Relaxed structures: FeHf on amorphous SiO2

The learned potential PET-MAD made the oxide and the electrode by melting and quenching. DFT then relaxed the atoms toward forces of 0.1 eV/Å.

A periodic stack of oxide and electrode (Fe36Hf35O68Si34), relaxed in r2SCAN:
173
Lattice="10.5 0 0 0 10.5 0 0 0 25.817" pbc="T T T"
O 1.412 3.245 0.043
Si 5.149 1.153 0.108
O 3.773 1.981 0.196
O 4.798 10.071 0.282
O 8.075 3.342 0.462
Si 1.883 7.386 0.515
O 3.488 7.686 0.459
O 1.401 5.822 0.59
O 8.405 9.099 0.627
O 6.092 7.812 0.73
Si 2.545 2.626 0.997
Si 4.693 8.618 1.005
O 6.249 1.523 1.248
Si 7.491 8.081 1.498
Si 7.614 2.323 1.637
O 1.38 8.254 1.789
O 1.834 1.478 1.872
O 8.367 6.732 1.87
O 3.127 3.775 1.979
O 8.779 1.252 2.058
O 4.554 8.829 2.629
O 7.22 3.251 2.916
O 7.046 8.506 3.019
O 10.197 9.585 3.154
Si 1.217 8.937 3.257
Si 9.479 0.546 3.365
Si 8.51 6.341 3.425
Si 1.718 1.302 3.477
Si 3.279 3.844 3.583
O 2.12 10.234 3.708
O 9.533 5.089 3.847
O 0.169 1.513 3.912
Si 5.611 8.601 3.856
O 4.84 3.918 3.961
O 2.599 5.223 4.076
O 2.616 2.466 4.182
Si 6.236 3.163 4.195
O 7.115 5.986 4.208
O 1.692 7.76 4.306
O 8.34 0.426 4.485
O 9.294 7.326 4.531
O 5.976 1.643 4.595
O 4.966 7.517 4.874
O 5.972 9.724 4.938
Si 2.155 6.405 5.076
Si 6.908 0.484 5.212
Si 9.841 5.94 5.244
O 6.944 3.779 5.523
Si 7.142 5.358 5.72
O 0.801 5.874 5.846
O 3.21 6.53 6.321
O 8.695 5.503 6.375
Si 4.795 7.338 6.566
O 6.035 6.028 6.677
O 7.209 0.576 6.797
Hf 8.384 1.784 8.208
Hf 6.647 9.682 8.359
Hf 2.849 6.441 8.575
Hf 9.231 4.836 8.687
Fe 4.735 8.132 8.661
Fe 5.714 2.559 8.934
Hf 6.102 6.129 9.024
Fe 0.626 0.824 9.159
Fe 3.542 1.836 9.227
Fe 8.663 7.694 9.226
Fe 0.446 8.422 9.239
Hf 2.836 9.639 9.249
Hf 1.491 3.478 9.719
Fe 4.2 4.285 9.774
Fe 0.544 6.143 9.862
Fe 7.085 0.986 10.107
Fe 4.965 0.142 10.198
Fe 9.562 2.241 10.302
Hf 9.15 10.021 10.388
Fe 8.183 6.032 10.611
Hf 7.246 3.555 10.813
Fe 4.364 7.385 10.931
Fe 2.064 7.736 10.929
Fe 2.103 1.155 11.028
Hf 6.713 8.484 11.369
Fe 5.481 5.382 11.592
Hf 4.336 2.434 11.73
Hf 9.998 4.536 11.72
Fe 1.07 9.681 11.716
Hf 2.673 5.322 11.843
Hf 10.094 7.537 12.036
Hf 3.87 9.587 12.448
Hf 10.24 1.343 12.607
Fe 1.531 3.12 12.657
Hf 7.079 0.911 12.755
Hf 7.598 6.122 13.099
Fe 2.091 7.421 13.347
Fe 8.927 9.509 13.258
Fe 2.509 1.116 13.49
Hf 4.674 6.656 13.85
Hf 5.981 3.639 14.046
Fe 0.845 5.248 14.021
Fe 4.825 0.955 14.44
Hf 6.748 8.881 14.644
Hf 0.946 9.576 14.609
Hf 9.119 3.769 14.654
Fe 9.081 0.802 14.903
Hf 2.969 3.677 14.965
Fe 0.801 2.06 15.088
Fe 3.713 9.107 15.102
Hf 9.602 7.071 15.192
Fe 6.903 1.324 15.549
Fe 7.168 5.815 15.681
Fe 2.883 0.798 15.873
Hf 2.263 6.826 15.873
Fe 5.024 5.003 16.123
Fe 8.793 9.449 16.242
Fe 0.904 4.568 16.434
Fe 4.994 7.354 16.476
Fe 7.357 3.493 16.56
Fe 0.169 0.367 16.872
Hf 4.972 2.502 16.9
Fe 9.857 2.624 16.917
Hf 5.371 9.994 17.033
Hf 9.185 5.097 17.563
Hf 7.493 7.747 17.558
Hf 2.559 9.422 17.73
Hf 8.056 0.882 17.839
Hf 1.942 2.189 17.838
Hf 3.415 5.042 17.92
Hf 0.045 8.021 17.874
O 2.412 0.501 19.183
O 0.778 8.608 19.679
O 7.397 0.674 19.773
Si 4.252 8.786 19.936
O 4.197 4.66 20.136
O 4.912 7.218 20.197
Si 7.832 8.824 20.191
O 2.476 2.614 20.366
O 5.211 10.129 20.389
O 5.237 2.27 20.566
Si 2.22 0.987 20.706
Si 6.146 0.91 20.772
Si 3.938 3.183 20.897
O 9.133 9.496 20.938
Si 0.227 9.329 21.01
Si 4.699 5.939 21.128
O 0.828 0.358 21.225
O 3.295 8.8 21.343
O 6.895 8.498 21.535
O 3.313 0.789 21.903
O 5.971 5.36 22.009
O 3.467 6.068 22.192
O 6.857 1.028 22.255
O 0.548 8.492 22.383
O 3.683 3.497 22.46
Si 3.56 9.809 22.582
Si 6.372 8.629 23.048
O 5.066 9.621 23.175
Si 3.375 4.864 23.293
Si 6.01 5.676 23.649
Si 7.183 1.582 23.742
O 8.003 2.986 23.662
O 5.805 7.26 23.666
O 2.413 9.719 23.74
O 7.678 8.913 23.949
Si 0.971 8.965 23.864
O 1.93 4.915 23.977
O 4.657 5.018 24.299
O 5.752 1.631 24.502
O 7.337 5.267 24.485
O 10.211 9.759 24.533
O 8.128 0.738 24.769
Si 8.373 4.051 24.844
O 9.906 4.621 24.878
O 1.224 7.774 24.915
Si 8.646 9.723 24.938
Si 0.99 4.694 25.287

A periodic stack of oxide and electrode (Fe36Hf35O68Si34), relaxed in r2SCAN:
173
Lattice="10.5 0 0 0 10.5 0 0 0 26.6728" pbc="T T T"
O 1.671 6.221 0.004
O 3.091 4.055 0.399
Si 7.176 8.328 0.694
O 5.776 9.122 0.659
O 8.358 9.398 0.945
O 0.054 8.045 1.002
Si 4.751 10.252 1.183
Si 0.936 6.736 1.362
O 10.493 0.172 1.742
O 2.06 1.873 1.719
Si 9.748 9.241 1.745
Si 2.871 3.298 1.84
O 3.513 9.415 1.824
O 7.113 7.213 1.901
O 0.011 5.542 1.997
O 5.525 0.835 2.1
Si 0.708 1.404 2.504
O 2.015 7.269 2.459
O 10.333 2.788 2.617
O 4.261 3.018 2.569
O 4.6 7.107 2.639
Si 3.336 8.122 2.779
O 2.001 4.218 2.856
Si 0.384 4.293 3.001
Si 6.083 7.52 3.116
Si 5.091 1.836 3.304
O 9.419 8.778 3.256
O 6.213 9.15 3.466
O 1.042 0.796 3.997
O 6.258 2.585 4.103
O 4.202 0.889 4.301
O 3.326 8.747 4.267
O 10.41 4.612 4.501
O 6.362 7.169 4.707
Si 9.356 8.435 4.817
O 7.787 4.63 4.892
O 9.299 6.866 5.083
Si 6.478 8.801 5.066
Si 3.883 10.027 5.108
Si 1.04 0.062 5.431
Si 6.742 3.454 5.416
Si 9.198 5.258 5.376
O 0.167 9.149 5.489
O 8.014 9.121 5.509
O 5.263 9.524 5.882
O 2.555 10.359 6.008
O 5.504 4.112 6.23
O 7.591 2.441 6.331
O 0.202 0.868 6.559
O 9.409 5.045 6.974
Si 0.639 1.943 7.907
Hf 4.811 4.628 8.045
Hf 9.909 9.797 8.026
Hf 8.199 2.478 8.204
Hf 0.325 4.442 8.633
Hf 8.274 5.973 8.661
Fe 2.309 2.845 9.224
Hf 2.35 0.038 9.366
Fe 8.346 0.159 9.456
Hf 6.032 9.777 9.584
Fe 6.005 6.612 9.668
Fe 6.47 4.196 9.844
Fe 2.625 5.225 9.809
Hf 0.433 7.347 9.846
Hf 3.683 7.646 9.901
Fe 8.232 8.304 10.058
Hf 4.546 2.369 10.352
Fe 8.637 3.911 10.449
Hf 10.374 1.825 10.487
Fe 7.322 1.885 10.634
Fe 10.441 9.737 10.562
Fe 7.745 5.972 11.24
Fe 4.05 9.955 11.376
Fe 2.276 3.683 11.509
Fe 2.337 1.055 11.694
Fe 1.841 8.927 11.695
Fe 8.362 10.237 11.718
Fe 1.935 6.421 11.807
Hf 4.628 5.301 11.873
Hf 10.407 4.824 11.96
Hf 6.262 8.024 12.145
Fe 6.388 3.393 12.243
Hf 5.975 0.652 12.571
Hf 9.44 7.787 12.594
Fe 3.599 7.788 12.731
Hf 8.684 2.308 13.002
Fe 1.038 2.481 13.139
Hf 0.188 10.487 13.227
Hf 3.907 2.6 13.423
Hf 7.689 5.229 13.805
Fe 1.486 7.838 13.921
Hf 2.288 5.053 14.196
Hf 3.013 10.161 14.154
Fe 5.444 9.238 14.293
Fe 10.248 3.819 14.579
Hf 7.912 10.136 14.606
Fe 6.585 2.446 14.716
Fe 5.298 4.465 14.709
Fe 10.316 6.126 14.673
Fe 7.398 7.49 14.897
Hf 4.597 7.005 15
Fe 1.845 2.144 15.309
Fe 9.619 8.263 15.273
Fe 5.117 0.645 15.596
Fe 0.855 9.841 15.75
Hf 9.867 1.572 15.889
Fe 8.32 3.835 15.982
Hf 3.971 3.063 16.471
Hf 1.575 7.458 16.543
Fe 4 9.193 16.637
Fe 3.229 5.526 16.66
Hf 0.896 4.165 16.926
Hf 8.778 6.268 16.863
Fe 7.566 0.9 16.97
Hf 6.484 8.636 16.978
Fe 6.343 2.908 17.064
Hf 2.35 0.505 17.228
Hf 9.449 9.541 17.461
Hf 5.928 5.424 17.559
Fe 4.026 7.259 18.03
Hf 5.396 0.767 18.181
Hf 8.338 3.178 18.34
O 0.682 3.621 19.194
O 4.804 6.006 19.447
Si 7.975 6.014 19.765
O 2.92 2.698 20.222
O 5.283 1.226 20.315
O 8.988 4.625 20.275
O 0.577 8.825 20.284
O 0.855 1.031 20.381
Si 1.333 2.575 20.363
Si 0.09 4.63 20.45
O 8.929 7.266 20.36
O 0.728 6.088 20.696
Si 4.369 2.568 20.878
O 5.247 3.865 20.945
Si 5.309 5.51 20.885
O 6.866 5.933 21.012
Si 10.4 7.472 20.951
Si 0.632 10.159 21.243
O 0.7 3.539 21.526
Si 5.205 0.544 21.84
O 4.463 9.62 21.892
O 9.678 10.154 22.004
O 4.462 5.908 22.231
O 4.215 1.778 22.314
O 1.863 9.979 22.28
O 6.617 0.613 22.599
O 10.383 7.772 22.576
Si 3.209 9.373 22.938
Si 9.465 8.988 23.168
O 3.079 7.815 23.31
O 8.016 8.304 23.407
O 0.304 1.854 23.645
Si 4.149 6.626 23.646
O 5.547 7.329 24.122
Si 6.739 0.742 24.233
O 3.616 10.177 24.265
Si 6.841 8.201 24.534
O 9.921 9.843 24.496
O 8.213 1.324 24.592
Si 9.811 0.977 24.665
O 5.461 1.599 24.751
O 3.481 5.647 24.801
O 6.491 9.76 24.815
O 2.742 2.005 24.934
Si 1.193 2.454 24.929
Si 3.977 0.992 25.133
O 1.301 4.061 25.152
O 0.145 1.626 25.949
Si 2.425 5.006 25.904
O 7.392 7.598 25.936
O 4.067 0.575 26.664

A periodic stack of oxide and electrode (Fe36Hf35O68Si34), relaxed in r2SCAN:
173
Lattice="10.5 0 0 0 10.5 0 0 0 26.5087" pbc="T T T"
O 0.911 1.926 0.131
O 1.385 5.488 0.515
Si 1.588 9.474 0.608
Si 0.396 6.766 0.697
Si 3.977 2.862 0.93
O 3.874 4.491 0.881
O 1.288 8.017 1.187
O 6.359 8.553 1.311
O 5.413 2.282 1.417
Si 1.363 1.623 1.668
O 1.692 0.038 1.81
O 2.763 2.396 1.913
O 9.79 6.602 1.856
O 7.194 0.312 2.34
Si 6.247 1.62 2.645
O 0.108 1.989 2.621
Si 6.941 9.212 2.675
O 8.335 8.446 3.136
Si 9.397 7.208 3.307
O 7.087 2.824 3.366
O 5.184 1.087 3.716
O 5.755 9.084 3.784
O 8.718 5.953 4.075
Si 10.352 2.167 4.218
O 0.255 7.469 4.221
O 10.425 3.792 4.427
Si 4.952 10.249 4.627
O 4.567 4.726 4.68
O 3.314 10.234 4.734
O 8.861 1.761 4.824
O 1.047 1.322 4.881
Si 7.543 2.773 4.934
Si 9.414 4.887 5.057
O 3.445 2.298 5.307
O 2.363 6.063 5.372
Si 2.515 0.959 5.493
Si 4.608 3.345 5.586
Si 0.961 6.874 5.583
O 8.153 4.094 5.676
O 6.102 2.675 5.76
Si 3.876 5.678 5.871
O 10.357 5.697 6.148
O 5.609 10.344 6.082
O 4.645 6.87 6.567
O 1.088 7.976 6.713
O 4.053 4.27 6.893
O 2.313 0.631 7.021
Hf 6.221 0.436 7.903
Hf 0.109 4.943 8.4
Si 1.332 7.937 8.402
Hf 5.092 7.575 8.462
Hf 2.164 0.078 8.889
Hf 4.252 3.993 9.028
Hf 7.323 3.38 9.073
Hf 9.234 0.647 9.392
Fe 2.244 5.933 9.599
Hf 8.267 7.908 9.584
Fe 3.137 8.222 9.837
Fe 5.572 1.819 9.902
Fe 1.836 3.616 9.901
Fe 4.633 10.075 9.872
Fe 0.038 9.123 9.978
Fe 9.641 3.131 10.071
Fe 8.812 5.346 10.06
Fe 0.138 6.873 10.094
Fe 6.544 5.735 10.212
Fe 6.939 9.98 10.187
Fe 0.864 1.689 10.469
Fe 4.356 6.092 10.478
Hf 3.397 1.742 11.111
Fe 7.583 1.636 11.192
Hf 5.711 8.064 11.576
Fe 3.179 4.552 11.743
Hf 0.45 4.797 11.732
Hf 5.716 3.604 11.936
Fe 8.31 3.708 12.022
Fe 3.515 9.601 11.97
Hf 1.083 10.305 12.016
Hf 2.404 7.23 12.193
Fe 9.818 1.949 12.288
Fe 10.359 7.83 12.251
Hf 8.536 9.72 12.374
Hf 8.281 6.267 12.512
Hf 5.573 0.38 12.693
Fe 4.904 6.008 12.92
Hf 1.835 2.64 13.348
Fe 3.014 0.387 13.938
Hf 7.795 1.723 14.197
Fe 0.393 6.454 14.164
Fe 6.599 7.412 14.166
Fe 0.034 1.027 14.522
Hf 9.708 3.909 14.538
Hf 2.979 5.286 14.535
Fe 8.93 7.894 14.486
Hf 4.251 8.441 14.466
Hf 1.038 9.047 14.625
Fe 6.96 9.669 14.649
Hf 6.442 4.773 14.771
Hf 4.766 2.244 15.058
Fe 8.544 5.937 15.748
Fe 9.114 9.897 15.69
Fe 5.078 10.386 16.03
Fe 0.952 5.099 16.102
Fe 2.381 7.392 16.119
Fe 2.758 10.43 16.244
Hf 1.504 2.547 16.328
Fe 4.643 6.424 16.332
Fe 7.767 3.275 16.486
Fe 9.515 1.688 16.597
Fe 3.738 3.819 16.567
Hf 6.899 7.77 16.618
Hf 10.309 7.438 16.81
Hf 7.226 0.49 17.091
Hf 9.7 4.547 17.634
Hf 3.965 8.716 17.644
Hf 0.552 10.424 17.619
Hf 5.812 4.229 17.787
Hf 2.589 5.541 17.823
Hf 3.973 1.651 17.9
Si 8.634 2.312 18.506
O 5.349 2.615 19.314
O 0.547 9.722 19.503
O 7.713 1.459 19.642
O 9.615 3.342 19.575
Si 6.27 1.744 20.327
O 5.55 0.288 20.548
O 0.979 4.824 20.725
O 0.221 7.356 20.719
Si 0.324 8.993 20.889
Si 10.305 3.683 20.977
Si 1.06 6.245 21.543
O 9.424 9.488 21.534
O 2.575 6.807 21.74
O 0.436 2.406 21.764
O 6.476 2.409 21.802
O 4.239 8.895 21.789
O 1.583 9.213 21.934
Si 5.467 9.927 21.931
O 9.2 4.365 21.97
O 6.846 9.102 22.176
Si 2.852 8.298 22.37
Si 8.371 9.294 22.721
O 0.427 5.985 23.019
O 5.21 0.535 23.109
Si 5.838 2.05 23.255
Si 0.81 2.386 23.351
Si 9.785 4.883 23.404
O 2.392 2.549 23.523
O 8.364 0.132 23.612
O 4.801 3.217 23.642
O 8.848 8.051 23.633
O 2.98 8.188 23.971
O 0.438 1.035 24.129
O 0.002 3.601 24.086
O 8.68 5.552 24.354
O 6.868 2.009 24.502
Si 3.459 3.191 24.536
Si 8.827 7.075 24.915
Si 7.788 0.773 24.974
O 2.922 4.653 24.969
O 5.235 8.465 25.333
Si 3.654 8.233 25.432
Si 0.042 0.941 25.692
O 10.186 7.101 25.792
O 7.588 7.486 25.841
O 8.996 1.339 25.871
O 3.739 2.346 25.904
O 7.062 10.147 25.853
O 3.465 6.853 26.233
Si 6.559 8.665 26.225
O 0.344 9.922 26.163
O 2.969 9.432 26.276
Si 2.901 5.372 26.427

A periodic stack of oxide and electrode (Fe36Hf35O68Si34), relaxed in r2SCAN:
173
Lattice="10.5 0 0 0 10.5 0 0 0 25.9375" pbc="T T T"
Si 1.774 2.247 0.116
O 6.496 4.938 0.293
O 3.69 8.65 0.31
Si 7.8 3.981 0.371
Si 4.968 5.301 0.712
O 0.453 2.771 0.901
O 9.11 4.723 0.976
O 3.005 2.003 1.117
O 8.501 8.752 1.14
O 7.572 2.702 1.333
O 1.127 5.248 1.543
Si 10.459 4.124 1.638
O 4.883 6.652 1.61
O 4.475 4.104 1.663
Si 3.883 7.912 1.76
Si 4.071 2.634 2.149
O 5.382 1.68 2.217
O 2.431 7.434 2.258
Si 9.43 8.643 2.447
O 10.309 7.302 2.494
O 10.415 9.918 2.516
Si 1.201 6.483 2.596
Si 6.848 2.19 2.673
O 4.468 8.924 2.871
O 10.228 3.863 3.236
O 7.761 1.054 3.414
O 1.337 1.37 3.475
O 3.48 2.792 3.645
O 6.65 3.4 3.769
O 8.465 8.733 3.76
Si 0.558 0.02 3.862
O 7.878 6.171 4.032
O 1.323 5.796 4.068
Si 4.863 9.109 4.423
Si 2.31 2.134 4.534
Si 0.494 4.476 4.545
O 5.311 0.153 4.645
Si 7.626 7.684 4.619
O 1.494 9.477 4.632
O 6.103 8.107 4.786
O 9.899 0.396 4.945
Si 8.441 1.007 4.906
O 1.46 3.362 5.212
Si 6.978 3.272 5.356
O 8.425 2.531 5.454
Si 8.405 5.638 5.497
O 3.725 8.874 5.529
O 2.828 1.038 5.604
O 9.853 4.982 5.593
O 7.482 0.22 5.988
Si 5.885 0.707 6.046
Si 2.446 9.872 5.976
O 5.848 2.34 6.053
O 7.206 4.704 6.078
O 8.346 7.208 6.101
O 5.401 0.06 7.414
Hf 0.661 10.038 8.117
Hf 4.724 6.057 8.297
Hf 9.195 7.729 8.273
Hf 7.312 10.258 8.602
Hf 2.376 2.568 8.839
Hf 3.91 9.844 8.831
Hf 9.914 1.946 9.405
Hf 1.7 7.582 9.511
Hf 5.293 2.873 9.637
Hf 7.855 4.684 9.783
Fe 3.176 5.058 9.805
Hf 6.777 7.642 10.007
Fe 4.197 7.538 10.122
Fe 9.435 9.7 10.06
Fe 1.476 0.066 10.447
Hf 0.658 4.84 10.516
Fe 9.258 6.716 10.592
Fe 3.654 1.14 10.715
Fe 5.687 9.998 10.689
Fe 5.26 5.433 10.883
Fe 1.33 2.349 11.028
Hf 7.612 1.469 11.063
Fe 9.335 3.371 11.428
Fe 6.474 3.557 11.724
Hf 3.439 3.558 11.911
Hf 3.385 9.319 11.934
Hf 0.075 8.394 12.047
Fe 7.474 6.002 12.117
Hf 2.573 6.462 12.408
Fe 5.416 7.334 12.371
Hf 7.572 9.32 12.43
Hf 10.308 1.007 12.562
Fe 9.808 5.907 12.895
Fe 2.539 1.243 13.018
Hf 5.328 1.346 13.037
Hf 1.001 3.803 13.646
Hf 8.262 3.822 13.677
Hf 5.449 4.857 13.733
Fe 7.919 1.264 13.844
Fe 5.231 8.97 13.935
Fe 1.559 9.566 13.876
Fe 0.47 7.325 14.495
Hf 7.697 7.281 14.62
Fe 3.135 5.182 14.681
Fe 3.097 7.868 14.704
Fe 3.557 2.82 14.781
Hf 9.654 9.796 15.069
Fe 6.747 10.271 15.098
Fe 1.416 1.23 15.181
Fe 9.742 2.296 15.171
Hf 3.711 0.003 15.424
Fe 9.881 5.038 15.422
Fe 5.002 6.762 15.498
Fe 6.402 2.486 15.565
Fe 7.301 5.008 15.702
Fe 1.597 6.119 16.115
Fe 1.312 9.044 16.383
Fe 5.508 8.809 16.504
Fe 8.177 0.901 16.654
Hf 1.53 3.438 16.719
Hf 4.807 4.401 16.768
Hf 9.864 7.084 16.935
Fe 7.778 9.069 16.96
Fe 10.438 1.261 17.107
Fe 3.79 2.117 17.148
Hf 8.593 3.432 17.252
Hf 3.294 7.731 17.318
Hf 6.789 6.658 17.52
Hf 5.785 0.68 17.618
Hf 2.159 0.56 18.209
Hf 9.837 9.731 18.295
O 6.067 5.086 18.7
Si 3.893 2.931 19.094
O 7.897 3.357 19.747
Si 6.414 4.178 19.982
O 2.636 3.46 20.058
O 1.606 1.008 20.173
O 5.206 3.138 20.19
O 10.496 3.162 20.515
O 10.35 9.196 20.598
Si 1.511 2.512 20.724
O 8.998 1.012 20.815
Si 8.992 2.661 20.786
O 8.669 6.911 21.001
O 6.627 5.199 21.234
Si 9.68 8.01 21.598
Si 9.776 10.406 21.683
Si 7.537 6.26 22.011
O 1.771 2.587 22.336
O 8.488 3.074 22.265
O 8.885 9.221 22.401
O 0.235 7.282 22.582
O 6.729 7.529 22.605
O 0.18 0.499 22.884
O 2.529 4.99 23.105
O 8.312 5.519 23.219
Si 1.577 3.715 23.443
Si 8.9 4.032 23.497
O 0.005 4.099 23.613
O 3.388 7.388 23.81
O 5.049 9.368 23.821
Si 6.394 8.399 23.918
Si 0.503 7.557 24.177
Si 2.837 5.969 24.346
O 1.235 9.006 24.262
Si 0.548 10.461 24.395
O 7.507 9.252 24.66
O 8.194 3.461 24.827
Si 4.297 8.281 24.796
O 2.133 3.315 24.908
O 1.362 6.407 24.91
O 5.694 7.415 25.03
O 9.599 7.679 24.968
O 1.53 0.895 25.221
O 9.718 10.318 25.299
O 3.883 5.407 25.44
Si 8.824 8.996 25.515

A periodic stack of oxide and electrode (Fe36Hf35O68Si34), relaxed in r2SCAN:
173
Lattice="10.5 0 0 0 10.5 0 0 0 26.6858" pbc="T T T"
Si 0.774 0.806 0.049
Si 0.871 6.509 0.271
O 1.507 2.198 0.545
Si 0.58 3.547 0.562
O 7.485 10.433 0.734
O 4.784 8.42 0.764
O 1.126 5.024 0.885
O 1.021 10.123 1.136
Si 5.775 5.384 1.443
O 0.412 7.545 1.433
O 7.07 6.422 1.603
O 9.937 3.253 1.688
O 4.331 6.058 1.768
Si 4.158 7.669 2.028
Si 1.185 8.809 2.099
O 2.692 8.266 2.328
Si 7.797 10.323 2.322
O 9.282 0.392 2.631
O 6.378 4.465 2.7
O 7.678 8.762 2.741
Si 7.535 5.629 2.987
O 9.079 5.22 3.131
Si 9.916 3.841 3.188
O 6.775 0.601 3.342
O 5.093 8.01 3.282
O 0.572 9.269 3.542
O 1.103 1.359 3.663
O 0.975 3.966 3.707
Si 10.417 0.24 3.783
Si 6.625 8.078 3.777
O 9.146 2.877 4.235
O 7.196 6.63 4.207
Si 1.539 2.67 4.536
Si 6.261 0.167 4.831
O 3.077 2.618 4.938
O 4.709 0.559 4.977
O 6.517 9.073 5.03
O 9.755 0.56 5.252
Si 9.592 2.16 5.634
Si 3.835 1.54 5.936
O 0.653 2.696 5.943
O 7.122 0.763 6.075
O 2.768 0.72 6.837
O 8.752 2.711 6.843
O 4.832 2.355 6.892
O 6.482 6.686 7.036
Si 5.352 7.832 7.349
O 6.171 9.342 7.581
Si 7.121 0.298 7.652
Hf 1.026 3.723 8.432
Hf 8.463 3.165 8.74
Hf 6.456 5.562 8.669
Hf 3.062 7.347 8.703
Hf 2.272 0.417 8.764
Hf 5.263 2.341 8.802
Hf 9.633 6.253 9.168
Fe 7.322 1.08 9.618
Fe 10.372 1.558 9.701
Hf 5.723 9.509 9.67
Hf 3.91 4.631 10.097
Fe 1.464 5.64 10.052
Fe 5.08 7.067 10.184
Fe 2.192 2.659 10.369
Fe 3.324 9.322 10.399
Hf 1.093 8.311 10.741
Fe 4.021 1.052 10.775
Hf 8.823 9.764 10.751
Fe 6.78 3.323 10.903
Fe 7.838 5.45 10.859
Hf 10.152 4.223 11.302
Fe 7.101 7.661 11.282
Fe 8.87 1.869 11.46
Fe 3.051 6.731 11.489
Fe 9.483 7.192 11.564
Hf 1.076 0.591 11.793
Fe 4.766 2.99 11.973
Hf 6.481 0.725 12.199
Hf 4.666 8.53 12.459
Hf 5.702 5.572 12.636
Hf 2.535 4.148 12.724
Fe 0.929 6.503 12.888
Fe 10.222 8.906 13.136
Fe 0.244 2.507 13.206
Fe 8.552 5.959 13.201
Fe 8.999 0.525 13.435
Hf 3.626 0.788 13.433
Hf 7.747 3.247 13.505
Fe 3.142 6.393 13.839
Hf 7.517 8.48 13.825
Fe 4.981 2.768 14.252
Fe 1.028 0.426 14.537
Hf 2.18 8.6 14.49
Hf 10.198 4.538 14.778
Fe 5.069 9.5 14.769
Fe 5.14 7.185 14.92
Fe 10.085 7.155 14.859
Fe 4.679 4.864 14.983
Hf 6.668 0.878 15.242
Fe 9.892 1.859 15.348
Hf 2.177 2.679 15.327
Fe 7.3 6.089 15.331
Hf 9.552 9.64 15.828
Fe 6.598 3.833 15.968
Hf 2.532 5.606 16.27
Hf 3.646 0.161 16.533
Fe 4.546 3.061 16.679
Fe 3.831 7.932 16.667
Fe 8.352 2.63 16.764
Fe 8.745 7.423 16.855
Hf 6.49 8.885 16.927
Fe 0.41 3.572 17.011
Fe 0.799 0.795 17.118
Si 0.105 5.996 17.062
Fe 8.139 0.517 17.479
Hf 5.506 5.777 17.519
Hf 1.407 8.263 17.697
Hf 8.38 4.86 17.784
Hf 6.18 1.873 18.124
Hf 2.444 2.602 18.241
Hf 9.708 2.235 19.053
Hf 9.174 9.416 19.076
O 6.806 5.532 19.237
O 1.6 7.491 19.478
O 1.274 3.293 19.765
O 8.721 4.003 19.756
Si 7.647 4.967 20.539
O 8.979 8.509 20.884
O 2.204 1.261 21.109
Si 1.836 7.386 21.054
Si 1.31 2.644 21.242
Si 9.654 0.526 21.348
O 10.243 2.158 21.387
O 8.453 6.037 21.415
O 2.419 8.889 21.404
O 6.659 4.121 21.476
O 2.863 6.157 21.483
O 0.451 7.02 21.823
Si 9.35 7.307 21.903
Si 1.955 10.347 21.933
O 8.271 0.574 22.237
O 0.352 10.289 22.226
O 1.818 3.751 22.301
O 4.335 4.107 22.6
Si 2.924 4.929 22.569
Si 5.901 3.732 22.846
O 6.324 2.176 23.139
O 2.823 0.136 23.26
Si 7.718 1.397 23.504
O 9.028 7.485 23.494
O 8.92 2.414 23.95
O 2.62 5.639 24.005
O 6.408 4.584 24.102
O 2.105 8.335 24.276
Si 2.536 9.877 24.639
O 7.54 0.488 24.825
Si 2.839 6.992 24.851
O 4.419 7.324 24.992
Si 8.992 7.253 25.097
O 1.385 0.217 25.372
Si 9.212 2.649 25.522
O 7.856 6.159 25.499
O 6.366 8.899 25.492
O 3.878 9.858 25.526
Si 7.039 4.765 25.569
O 10.356 6.614 25.71
O 10.452 3.661 25.752
O 8.839 8.734 25.786
Si 4.862 8.619 25.87
Si 7.62 9.803 25.922
O 7.897 3.458 26.052
O 9.735 1.283 26.323
O 2.332 6.883 26.382
O 5.802 4.812 26.632
